Relaxed structures from a DFT study of Ag at the coincidence interface of Cu(111) with N-terminated wurtzite AlN(000-1)

They can include metastable forms and reference structures, such as a clean host or a free molecule. Learned potentials proposed many of the starting structures, and made any amorphous part.

A slab (AgAl36Cu87N36, net moment 5.9 μB), relaxed in r2SCAN with the first 31 atoms held:
160
Lattice="8.849 2.1896 0 -6.3207 6.5687 0 0 0 35.87" pbc="T T F"
N 1.267 1.196 14.029
N 4.219 1.945 14.029
N 7.164 2.667 14.021
N -0.851 3.387 14.015
N 2.095 4.127 14.029
N 5.051 4.865 14.015
N -2.94 5.584 14.015
N -0.003 6.316 14.021
N 2.949 7.043 14.021
Al 0.829 2.896 14.648
Al 3.787 3.656 14.648
Al -3.355 7.284 14.648
Al -4.211 4.38 14.658
Al 6.729 4.367 14.658
Al -1.257 5.089 14.658
Al 1.676 5.836 14.672
Al -0.412 8.021 14.672
Al 2.525 8.737 14.672
Cu -0.004 0.984 17.049
Cu 6.314 3.134 16.995
Cu -1.249 3.168 16.955
Cu -2.552 5.348 16.955
Cu 0.017 5.346 16.995
Cu 2.546 5.334 17.049
Cu 5.061 5.319 16.955
Cu -5.071 5.355 16.995
Cu -1.282 7.519 17.049
Cu 1.263 7.531 16.978
Cu 2.513 0.97 17.111
Cu 3.792 3.136 17.111
Cu 1.276 3.161 17.111
N 0.842 2.909 6.502
N 4.634 6.559 6.502
N -0.423 8.018 6.501
N 3.791 3.639 6.729
N 6.741 4.369 6.729
N -1.265 5.098 6.728
N 1.684 5.828 6.728
N -3.372 7.289 6.729
N 2.527 8.748 6.728
Al 1.244 1.284 7.069
Al 4.29 1.914 7.068
Al 7.104 2.61 7.066
Al -0.767 3.373 7.067
Al 2.048 4.07 7.069
Al 5.036 4.933 7.067
Al -3.008 5.53 7.067
Al -0.02 6.393 7.066
Al 3.025 7.023 7.066
N 1.265 1.201 9.017
N 4.208 1.938 9.017
N 7.166 2.668 9.015
N -0.848 3.396 9.016
N 2.109 4.129 9.017
N 5.055 4.851 9.016
N -2.947 5.59 9.016
N 0.001 6.31 9.015
N 2.943 7.047 9.015
Al 0.842 2.908 9.585
Al 3.79 3.639 9.596
Al 6.74 4.368 9.592
Al -1.264 5.098 9.592
Al 1.684 5.829 9.594
Al 4.634 6.56 9.58
Al -3.372 7.289 9.596
Al -0.423 8.018 9.583
Al 2.527 8.748 9.594
N 0.842 2.907 11.512
N 3.789 3.64 11.519
N 6.738 4.367 11.511
N -1.262 5.097 11.511
N 1.685 5.829 11.515
N 4.634 6.562 11.505
N -3.37 7.29 11.519
N -0.423 8.017 11.508
N 2.526 8.748 11.515
Al 1.263 1.203 12.104
Al 4.216 1.938 12.104
Al 7.161 2.665 12.099
Al -0.847 3.392 12.094
Al 2.102 4.127 12.104
Al 5.054 4.86 12.094
Al -2.947 5.584 12.094
Al 0 6.315 12.099
Al 2.949 7.046 12.099
Cu -0.011 2.424 19.118
Cu 5.067 2.409 19.134
Cu 7.581 2.41 19.108
Cu -3.805 4.606 19.066
Cu -1.268 4.618 19.058
Cu 1.264 4.627 19.132
Cu 3.798 4.614 19.122
Cu 6.324 4.604 19.063
Cu -5.076 6.794 19.135
Cu -2.535 6.791 19.121
Cu 0.004 6.801 19.107
Cu 2.521 6.805 19.111
Cu 2.524 2.423 19.165
Cu -2.534 3.876 21.122
Cu -1.278 1.678 21.155
Cu 1.251 1.685 21.192
Cu 3.786 1.684 21.188
Cu 6.319 1.679 21.18
Cu -0.013 3.875 21.157
Cu 2.521 3.889 21.196
Cu 5.053 3.879 21.165
Cu -3.801 6.062 21.172
Cu -1.265 6.059 21.152
Cu 1.261 6.072 21.179
Cu 3.787 6.075 21.17
Cu 2.518 8.253 21.186
Cu -0.017 0.952 23.247
Cu -1.278 3.133 23.203
Cu 1.252 3.147 23.24
Cu 6.308 3.14 23.231
Cu 3.783 3.153 23.244
Cu -2.533 5.332 23.21
Cu -0.004 5.324 23.215
Cu 5.056 5.343 23.213
Cu -1.278 7.522 23.222
Cu 2.511 0.958 23.26
Cu -5.072 5.343 23.257
Cu 2.522 5.356 23.256
Cu 1.26 7.521 23.254
Cu -0.015 2.397 25.292
Cu 2.516 2.428 25.323
Cu 5.041 2.41 25.295
Cu 7.57 2.386 25.313
Cu -3.793 4.618 25.275
Cu -1.259 4.562 25.252
Cu 1.266 4.614 25.303
Cu 3.8 4.639 25.285
Cu 6.305 4.59 25.276
Cu -0.015 6.749 25.253
Cu -5.099 6.789 25.341
Cu -2.532 6.785 25.282
Cu 2.483 6.81 25.385
Cu -1.341 1.63 27.329
Cu 3.8 1.649 27.347
Cu 0.085 3.815 27.328
Cu -2.517 3.855 27.322
Cu 2.613 3.979 27.318
Cu -1.25 5.93 27.275
Cu -3.818 6.123 27.328
Cu 3.807 6.214 27.338
Cu -0.041 8.097 27.268
Cu 1.266 1.715 27.379
Cu 5.05 3.874 27.373
Cu 2.493 8.328 27.64
Ag 1.213 6.053 28.502
Cu 6.792 2.38 29.348
Cu -3.334 4.976 29.343
Cu -1.401 7.007 29.341
Cu 2.458 1.012 29.364
Cu -0.183 1.899 29.374
Cu 1.68 3.439 29.396
Cu -0.935 4.404 29.372
Cu 6.18 4.734 29.421
Cu 3.699 5.099 29.37
Cu 4.268 2.793 29.458

A slab (AgAl36Cu87N36, net moment 5.9 μB), relaxed in r2SCAN with the first 31 atoms held:
160
Lattice="8.849 2.1896 0 -6.3207 6.5687 0 0 0 35.87" pbc="T T F"
N 1.267 1.196 14.029
N 4.219 1.945 14.029
N 7.164 2.667 14.021
N -0.851 3.387 14.015
N 2.095 4.127 14.029
N 5.051 4.865 14.015
N -2.94 5.584 14.015
N -0.003 6.316 14.021
N 2.949 7.043 14.021
Al 0.829 2.896 14.648
Al 3.787 3.656 14.648
Al -3.355 7.284 14.648
Al -4.211 4.38 14.658
Al 6.729 4.367 14.658
Al -1.257 5.089 14.658
Al 1.676 5.836 14.672
Al -0.412 8.021 14.672
Al 2.525 8.737 14.672
Cu -0.004 0.984 17.049
Cu 6.314 3.134 16.995
Cu -1.249 3.168 16.955
Cu -2.552 5.348 16.955
Cu 0.017 5.346 16.995
Cu 2.546 5.334 17.049
Cu 5.061 5.319 16.955
Cu -5.071 5.355 16.995
Cu -1.282 7.519 17.049
Cu 1.263 7.531 16.978
Cu 2.513 0.97 17.111
Cu 3.792 3.136 17.111
Cu 1.276 3.161 17.111
N 0.842 2.909 6.502
N 4.634 6.559 6.502
N -0.423 8.018 6.501
N 3.791 3.639 6.729
N 6.741 4.369 6.729
N -1.265 5.098 6.729
N 1.684 5.828 6.728
N -3.372 7.289 6.729
N 2.527 8.748 6.728
Al 1.244 1.284 7.069
Al 4.29 1.914 7.068
Al 7.104 2.61 7.066
Al -0.767 3.373 7.067
Al 2.048 4.07 7.069
Al 5.036 4.933 7.067
Al -3.008 5.53 7.067
Al -0.02 6.393 7.066
Al 3.025 7.023 7.066
N 1.265 1.201 9.017
N 4.208 1.938 9.017
N 7.166 2.669 9.015
N -0.848 3.396 9.016
N 2.109 4.129 9.018
N 5.055 4.851 9.016
N -2.946 5.59 9.016
N 0.001 6.311 9.015
N 2.943 7.047 9.015
Al 0.842 2.908 9.585
Al 3.79 3.639 9.596
Al 6.74 4.368 9.592
Al -1.264 5.098 9.592
Al 1.685 5.829 9.595
Al 4.634 6.56 9.58
Al -3.372 7.289 9.596
Al -0.423 8.018 9.583
Al 2.527 8.748 9.595
N 0.842 2.907 11.512
N 3.789 3.64 11.519
N 6.738 4.367 11.512
N -1.262 5.097 11.512
N 1.685 5.829 11.515
N 4.634 6.562 11.505
N -3.37 7.29 11.519
N -0.423 8.017 11.508
N 2.526 8.748 11.515
Al 1.263 1.203 12.104
Al 4.216 1.938 12.104
Al 7.161 2.665 12.099
Al -0.847 3.392 12.094
Al 2.102 4.127 12.104
Al 5.054 4.86 12.094
Al -2.947 5.584 12.094
Al 0 6.315 12.099
Al 2.949 7.046 12.1
Cu -0.01 2.425 19.118
Cu 5.069 2.41 19.133
Cu 7.582 2.412 19.109
Cu -3.803 4.603 19.067
Cu -1.269 4.617 19.067
Cu 1.261 4.625 19.133
Cu 3.798 4.612 19.119
Cu 6.326 4.605 19.067
Cu -5.074 6.788 19.131
Cu -2.533 6.788 19.118
Cu 0.003 6.802 19.11
Cu 2.519 6.801 19.11
Cu 2.525 2.418 19.158
Cu -2.536 3.873 21.139
Cu -1.277 1.683 21.164
Cu 1.252 1.681 21.178
Cu 3.792 1.681 21.18
Cu 6.321 1.684 21.182
Cu -0.017 3.875 21.166
Cu 2.52 3.88 21.18
Cu 5.054 3.881 21.168
Cu -3.795 6.054 21.166
Cu -1.267 6.06 21.165
Cu 1.254 6.069 21.181
Cu 3.786 6.067 21.166
Cu 2.519 8.248 21.18
Cu -0.009 0.95 23.234
Cu 2.521 0.949 23.226
Cu -1.282 3.143 23.236
Cu 1.25 3.14 23.228
Cu 3.784 3.146 23.227
Cu 6.312 3.148 23.238
Cu -5.062 5.328 23.236
Cu -2.535 5.326 23.235
Cu -0.015 5.33 23.238
Cu 2.516 5.333 23.235
Cu 5.051 5.338 23.236
Cu -1.271 7.523 23.234
Cu 1.255 7.522 23.251
Cu -0.02 2.409 25.29
Cu 2.515 2.406 25.276
Cu 5.043 2.422 25.289
Cu 7.575 2.419 25.297
Cu -3.789 4.588 25.32
Cu -1.293 4.586 25.322
Cu 1.238 4.589 25.29
Cu 3.784 4.602 25.29
Cu 6.307 4.616 25.323
Cu -5.057 6.778 25.288
Cu -2.538 6.778 25.289
Cu -0.024 6.783 25.299
Cu 2.523 6.778 25.297
Cu 1.241 1.677 27.32
Cu 3.782 1.661 27.32
Cu 6.311 1.682 27.324
Cu 2.524 3.869 27.32
Cu 1.244 6.051 27.324
Cu 2.52 8.236 27.323
Cu -1.283 1.708 27.366
Cu -0.043 3.849 27.365
Cu 5.047 3.895 27.364
Cu -3.779 6.032 27.362
Cu -1.304 6.031 27.368
Cu 3.812 6.039 27.365
Ag -2.542 3.864 28.365
Cu -0.007 0.937 29.34
Cu 2.508 0.955 29.338
Cu 1.267 3.133 29.339
Cu 3.772 3.118 29.339
Cu 6.309 3.11 29.32
Cu -5.091 5.333 29.317
Cu 0.01 5.337 29.32
Cu 2.506 5.321 29.34
Cu -1.272 7.521 29.341
Cu 1.251 7.513 29.381

A slab (Al36Cu88N36, net moment 5.9 μB), relaxed in r2SCAN with the first 31 atoms held:
160
Lattice="8.849 2.1896 0 -6.3207 6.5687 0 0 0 35.87" pbc="T T F"
N 1.267 1.196 14.029
N 4.219 1.945 14.029
N 7.164 2.667 14.021
N -0.851 3.387 14.015
N 2.095 4.127 14.029
N 5.051 4.865 14.015
N -2.94 5.584 14.015
N -0.003 6.316 14.021
N 2.949 7.043 14.021
Al 0.829 2.896 14.648
Al 3.787 3.656 14.648
Al -3.355 7.284 14.648
Al -4.211 4.38 14.658
Al 6.729 4.367 14.658
Al -1.257 5.089 14.658
Al 1.676 5.836 14.672
Al -0.412 8.021 14.672
Al 2.525 8.737 14.672
Cu -0.004 0.984 17.049
Cu 6.314 3.134 16.995
Cu -1.249 3.168 16.955
Cu -2.552 5.348 16.955
Cu 0.017 5.346 16.995
Cu 2.546 5.334 17.049
Cu 5.061 5.319 16.955
Cu -5.071 5.355 16.995
Cu -1.282 7.519 17.049
Cu 1.263 7.531 16.978
Cu 2.513 0.97 17.111
Cu 3.792 3.136 17.111
Cu 1.276 3.161 17.111
N 0.842 2.909 6.502
N 4.634 6.559 6.502
N -0.423 8.018 6.501
N 3.791 3.639 6.729
N 6.741 4.369 6.729
N -1.265 5.098 6.729
N 1.684 5.828 6.728
N -3.372 7.288 6.729
N 2.527 8.748 6.728
Al 1.244 1.284 7.069
Al 4.29 1.914 7.068
Al 7.104 2.61 7.066
Al -0.766 3.373 7.067
Al 2.047 4.07 7.069
Al 5.036 4.933 7.067
Al -3.008 5.53 7.067
Al -0.02 6.393 7.066
Al 3.026 7.023 7.066
N 1.265 1.201 9.017
N 4.208 1.938 9.017
N 7.166 2.669 9.015
N -0.848 3.396 9.016
N 2.109 4.129 9.017
N 5.055 4.851 9.016
N -2.947 5.59 9.016
N 0.001 6.31 9.015
N 2.943 7.047 9.014
Al 0.842 2.908 9.585
Al 3.79 3.639 9.596
Al 6.74 4.368 9.592
Al -1.264 5.098 9.592
Al 1.685 5.829 9.594
Al 4.634 6.56 9.58
Al -3.372 7.289 9.596
Al -0.423 8.018 9.583
Al 2.527 8.748 9.594
N 0.841 2.907 11.512
N 3.789 3.64 11.519
N 6.738 4.367 11.511
N -1.262 5.097 11.512
N 1.685 5.829 11.515
N 4.634 6.562 11.505
N -3.37 7.29 11.519
N -0.423 8.017 11.508
N 2.526 8.748 11.515
Al 1.263 1.203 12.104
Al 4.216 1.938 12.103
Al 7.161 2.665 12.099
Al -0.847 3.392 12.094
Al 2.102 4.127 12.104
Al 5.054 4.86 12.094
Al -2.947 5.584 12.094
Al 0 6.315 12.099
Al 2.949 7.046 12.1
Cu -0.01 2.424 19.119
Cu 5.068 2.41 19.133
Cu 7.582 2.411 19.11
Cu -3.804 4.603 19.066
Cu -1.269 4.617 19.067
Cu 1.262 4.625 19.133
Cu 3.798 4.612 19.12
Cu 6.326 4.605 19.066
Cu -5.075 6.789 19.132
Cu -2.534 6.789 19.119
Cu 0.004 6.802 19.11
Cu 2.519 6.801 19.111
Cu 2.525 2.418 19.16
Cu -2.536 3.874 21.136
Cu -1.278 1.684 21.163
Cu 1.252 1.681 21.182
Cu 3.792 1.682 21.184
Cu 6.319 1.684 21.182
Cu -0.016 3.875 21.166
Cu 2.519 3.88 21.184
Cu 5.054 3.88 21.169
Cu -3.795 6.056 21.166
Cu -1.266 6.06 21.164
Cu 1.255 6.068 21.181
Cu 3.787 6.068 21.165
Cu 2.519 8.249 21.181
Cu 2.521 0.949 23.232
Cu -0.013 0.951 23.235
Cu -1.282 3.142 23.234
Cu 1.249 3.14 23.234
Cu 3.783 3.146 23.233
Cu 6.31 3.148 23.241
Cu -5.061 5.329 23.24
Cu -2.536 5.325 23.234
Cu -0.014 5.329 23.241
Cu 2.518 5.334 23.236
Cu 5.05 5.338 23.234
Cu -1.272 7.52 23.235
Cu 1.255 7.521 23.245
Cu -0.019 2.407 25.295
Cu 2.515 2.407 25.289
Cu 5.039 2.416 25.293
Cu 7.574 2.415 25.296
Cu -3.798 4.596 25.317
Cu -1.282 4.591 25.318
Cu 1.245 4.59 25.293
Cu 3.78 4.602 25.296
Cu 6.304 4.605 25.317
Cu -5.061 6.785 25.291
Cu -2.538 6.782 25.295
Cu -0.02 6.786 25.298
Cu 2.519 6.782 25.297
Cu 1.238 1.678 27.331
Cu 3.781 1.659 27.331
Cu 6.306 1.676 27.325
Cu 2.526 3.871 27.331
Cu 1.25 6.051 27.325
Cu 2.516 8.242 27.323
Cu -1.291 1.709 27.38
Cu -0.045 3.849 27.383
Cu -2.542 3.863 27.43
Cu 5.047 3.897 27.381
Cu -3.779 6.032 27.381
Cu -1.301 6.024 27.382
Cu 3.815 6.046 27.38
Cu -0.013 0.947 29.346
Cu 2.5 0.959 29.348
Cu 1.273 3.137 29.349
Cu 3.771 3.111 29.349
Cu 6.307 3.07 29.329
Cu 2.516 5.32 29.347
Cu -5.126 5.355 29.327
Cu 0.044 5.355 29.33
Cu -1.279 7.512 29.348
Cu 1.25 7.513 29.39

A slab (AgAl36Cu87N36, net moment 5.9 μB), relaxed in r2SCAN with the first 31 atoms held:
160
Lattice="8.849 2.1896 0 -6.3207 6.5687 0 0 0 35.87" pbc="T T F"
N 1.267 1.196 14.029
N 4.219 1.945 14.029
N 7.164 2.667 14.021
N -0.851 3.387 14.015
N 2.095 4.127 14.029
N 5.051 4.865 14.015
N -2.94 5.584 14.015
N -0.003 6.316 14.021
N 2.949 7.043 14.021
Al 0.829 2.896 14.648
Al 3.787 3.656 14.648
Al -3.355 7.284 14.648
Al -4.211 4.38 14.658
Al 6.729 4.367 14.658
Al -1.257 5.089 14.658
Al 1.676 5.836 14.672
Al -0.412 8.021 14.672
Al 2.525 8.737 14.672
Cu -0.004 0.984 17.049
Cu 6.314 3.134 16.995
Cu -1.249 3.168 16.955
Cu -2.552 5.348 16.955
Cu 0.017 5.346 16.995
Cu 2.546 5.334 17.049
Cu 5.061 5.319 16.955
Cu -5.071 5.355 16.995
Cu -1.282 7.519 17.049
Cu 1.263 7.531 16.978
Cu 2.513 0.97 17.111
Cu 3.792 3.136 17.111
Cu 1.276 3.161 17.111
N 0.842 2.909 6.502
N 4.634 6.559 6.502
N -0.423 8.018 6.501
N 3.791 3.639 6.729
N 6.741 4.369 6.729
N -1.265 5.098 6.729
N 1.684 5.828 6.728
N -3.372 7.288 6.729
N 2.527 8.748 6.728
Al 1.244 1.284 7.069
Al 4.29 1.914 7.068
Al 7.104 2.61 7.066
Al -0.767 3.373 7.067
Al 2.048 4.07 7.069
Al 5.036 4.933 7.067
Al -3.008 5.53 7.067
Al -0.02 6.393 7.066
Al 3.025 7.023 7.066
N 1.265 1.201 9.017
N 4.208 1.938 9.017
N 7.166 2.669 9.015
N -0.848 3.396 9.016
N 2.109 4.128 9.017
N 5.055 4.851 9.016
N -2.947 5.59 9.016
N 0.001 6.31 9.015
N 2.943 7.047 9.015
Al 0.842 2.908 9.585
Al 3.79 3.639 9.596
Al 6.74 4.368 9.592
Al -1.264 5.098 9.592
Al 1.685 5.829 9.594
Al 4.634 6.56 9.58
Al -3.372 7.289 9.596
Al -0.423 8.018 9.583
Al 2.527 8.748 9.594
N 0.842 2.907 11.512
N 3.789 3.64 11.519
N 6.738 4.367 11.511
N -1.262 5.097 11.512
N 1.685 5.829 11.515
N 4.634 6.562 11.505
N -3.37 7.29 11.519
N -0.423 8.017 11.508
N 2.526 8.748 11.515
Al 1.263 1.203 12.104
Al 4.216 1.938 12.104
Al 7.161 2.665 12.1
Al -0.847 3.392 12.094
Al 2.102 4.127 12.104
Al 5.054 4.86 12.094
Al -2.947 5.584 12.094
Al 0 6.315 12.099
Al 2.949 7.046 12.099
Cu -0.011 2.425 19.122
Cu 5.066 2.409 19.134
Cu 7.58 2.413 19.111
Cu -3.804 4.604 19.06
Cu -1.267 4.618 19.062
Cu 1.263 4.626 19.134
Cu 3.799 4.611 19.121
Cu 6.325 4.603 19.064
Cu -5.075 6.793 19.133
Cu -2.533 6.791 19.12
Cu 0.005 6.803 19.108
Cu 2.518 6.804 19.107
Cu 2.524 2.419 19.165
Cu -2.535 3.875 21.121
Cu -1.279 1.681 21.168
Cu 1.248 1.679 21.193
Cu 3.79 1.681 21.191
Cu 6.317 1.681 21.183
Cu -0.012 3.878 21.166
Cu 2.523 3.881 21.189
Cu 5.056 3.875 21.169
Cu -3.796 6.058 21.162
Cu -1.263 6.06 21.157
Cu 1.258 6.072 21.182
Cu 3.786 6.074 21.154
Cu 2.515 8.253 21.181
Cu 2.516 0.95 23.244
Cu -1.283 3.145 23.213
Cu 1.251 3.143 23.239
Cu 3.786 3.143 23.247
Cu -5.065 5.344 23.229
Cu -2.527 5.33 23.208
Cu -0.006 5.335 23.237
Cu 2.52 5.343 23.232
Cu 5.046 5.341 23.203
Cu -1.269 7.518 23.243
Cu -0.024 0.947 23.258
Cu 6.311 3.134 23.251
Cu 1.253 7.53 23.257
Cu -0.044 2.409 25.282
Cu 2.513 2.403 25.304
Cu 5.053 2.387 25.322
Cu -3.787 4.618 25.258
Cu -1.267 4.587 25.288
Cu 1.255 4.593 25.295
Cu 3.78 4.616 25.277
Cu 6.281 4.598 25.265
Cu -5.083 6.793 25.325
Cu -2.529 6.772 25.285
Cu -0.001 6.795 25.316
Cu 2.537 6.819 25.286
Cu 7.565 2.379 25.378
Cu 3.769 1.608 27.336
Cu -1.417 1.656 27.318
Cu 1.166 1.733 27.322
Cu 4.978 3.818 27.331
Cu -2.553 3.872 27.324
Cu 2.553 3.882 27.332
Cu -1.186 5.999 27.334
Cu 1.37 6.091 27.287
Cu 3.831 6.159 27.301
Cu 0.008 3.861 27.381
Cu -3.805 6.117 27.354
Cu 6.274 1.637 27.601
Cu 2.519 8.318 27.594
Cu -0.354 1.926 29.349
Cu 2.025 0.994 29.374
Cu 3.874 2.802 29.371
Cu 1.43 3.503 29.438
Cu -1.295 4.268 29.423
Cu 5.875 4.644 29.353
Cu -3.747 4.833 29.358
Cu 3.299 5.163 29.361
Cu -2.046 6.766 29.38
Ag 0.552 6.072 29.621

A slab (Al36Cu88N36, net moment 5.9 μB), relaxed in r2SCAN with the first 31 atoms held:
160
Lattice="8.849 2.1896 0 -6.3207 6.5687 0 0 0 35.87" pbc="T T F"
N 1.267 1.196 14.029
N 4.219 1.945 14.029
N 7.164 2.667 14.021
N -0.851 3.387 14.015
N 2.095 4.127 14.029
N 5.051 4.865 14.015
N -2.94 5.584 14.015
N -0.003 6.316 14.021
N 2.949 7.043 14.021
Al 0.829 2.896 14.648
Al 3.787 3.656 14.648
Al -3.355 7.284 14.648
Al -4.211 4.38 14.658
Al 6.729 4.367 14.658
Al -1.257 5.089 14.658
Al 1.676 5.836 14.672
Al -0.412 8.021 14.672
Al 2.525 8.737 14.672
Cu -0.004 0.984 17.049
Cu 6.314 3.134 16.995
Cu -1.249 3.168 16.955
Cu -2.552 5.348 16.955
Cu 0.017 5.346 16.995
Cu 2.546 5.334 17.049
Cu 5.061 5.319 16.955
Cu -5.071 5.355 16.995
Cu -1.282 7.519 17.049
Cu 1.263 7.531 16.978
Cu 2.513 0.97 17.111
Cu 3.792 3.136 17.111
Cu 1.276 3.161 17.111
N 0.842 2.909 6.502
N 4.634 6.559 6.502
N -0.423 8.018 6.501
N 3.791 3.639 6.729
N 6.741 4.369 6.729
N -1.265 5.098 6.729
N 1.684 5.828 6.728
N -3.372 7.288 6.729
N 2.527 8.748 6.728
Al 1.244 1.284 7.069
Al 4.29 1.914 7.069
Al 7.104 2.61 7.066
Al -0.767 3.373 7.067
Al 2.048 4.07 7.069
Al 5.036 4.933 7.067
Al -3.008 5.53 7.067
Al -0.02 6.393 7.067
Al 3.025 7.023 7.066
N 1.265 1.201 9.018
N 4.208 1.938 9.017
N 7.166 2.668 9.015
N -0.848 3.396 9.016
N 2.108 4.128 9.018
N 5.055 4.851 9.016
N -2.947 5.59 9.016
N 0.001 6.311 9.015
N 2.943 7.047 9.015
Al 0.842 2.908 9.585
Al 3.79 3.639 9.596
Al 6.74 4.368 9.592
Al -1.264 5.098 9.592
Al 1.685 5.829 9.595
Al 4.634 6.56 9.58
Al -3.372 7.289 9.596
Al -0.423 8.018 9.583
Al 2.527 8.748 9.594
N 0.842 2.907 11.512
N 3.789 3.64 11.519
N 6.738 4.367 11.511
N -1.262 5.097 11.512
N 1.685 5.829 11.515
N 4.634 6.562 11.505
N -3.37 7.29 11.519
N -0.423 8.017 11.508
N 2.526 8.748 11.515
Al 1.263 1.203 12.104
Al 4.216 1.938 12.104
Al 7.161 2.665 12.1
Al -0.847 3.392 12.094
Al 2.102 4.127 12.104
Al 5.054 4.86 12.094
Al -2.947 5.584 12.094
Al 0 6.315 12.099
Al 2.949 7.046 12.099
Cu -0.008 2.427 19.123
Cu 5.069 2.41 19.133
Cu 7.582 2.415 19.111
Cu -3.801 4.606 19.06
Cu -1.264 4.619 19.061
Cu 1.266 4.628 19.135
Cu 3.8 4.612 19.121
Cu 6.327 4.604 19.064
Cu -5.073 6.794 19.133
Cu -2.53 6.792 19.119
Cu 0.007 6.804 19.107
Cu 2.521 6.806 19.107
Cu 2.526 2.42 19.166
Cu -2.53 3.876 21.12
Cu -1.274 1.683 21.168
Cu 1.252 1.683 21.196
Cu 3.794 1.683 21.19
Cu 6.322 1.683 21.182
Cu -0.007 3.88 21.167
Cu 2.527 3.883 21.19
Cu 5.06 3.876 21.168
Cu -3.792 6.061 21.16
Cu -1.258 6.062 21.155
Cu 1.263 6.075 21.183
Cu 3.79 6.077 21.154
Cu 2.519 8.257 21.182
Cu 2.522 0.955 23.246
Cu -1.277 3.147 23.212
Cu 1.258 3.146 23.245
Cu 3.791 3.145 23.246
Cu 6.317 3.135 23.25
Cu -5.057 5.349 23.227
Cu -2.522 5.333 23.204
Cu 0.001 5.337 23.236
Cu 2.525 5.346 23.233
Cu 5.051 5.343 23.201
Cu -1.262 7.518 23.238
Cu -0.019 0.953 23.263
Cu 1.261 7.535 23.258
Cu -0.039 2.42 25.291
Cu 2.521 2.406 25.314
Cu 5.061 2.378 25.312
Cu -3.78 4.622 25.254
Cu -1.264 4.59 25.282
Cu 1.259 4.603 25.302
Cu 3.782 4.617 25.274
Cu 6.286 4.598 25.259
Cu -5.078 6.803 25.326
Cu -2.521 6.777 25.281
Cu 0.015 6.796 25.309
Cu 2.553 6.825 25.284
Cu 7.575 2.382 25.39
Cu -1.422 1.668 27.322
Cu 1.164 1.748 27.331
Cu 4.982 3.793 27.3
Cu -2.556 3.873 27.317
Cu 2.543 3.886 27.337
Cu -1.179 6.013 27.313
Cu -3.793 6.123 27.339
Cu 1.404 6.128 27.299
Cu 3.853 6.145 27.303
Cu 3.78 1.611 27.356
Cu 0 3.888 27.391
Cu 6.295 1.624 27.61
Cu 2.546 8.333 27.634
Cu 5.712 4.677 29.342
Cu 3.067 5.268 29.339
Cu 0.37 5.81 29.33
Cu 2.036 0.979 29.367
Cu -0.371 1.84 29.359
Cu 3.784 2.887 29.355
Cu 1.341 3.493 29.441
Cu -1.361 4.181 29.438
Cu -3.804 4.865 29.355
Cu -2.024 6.724 29.373
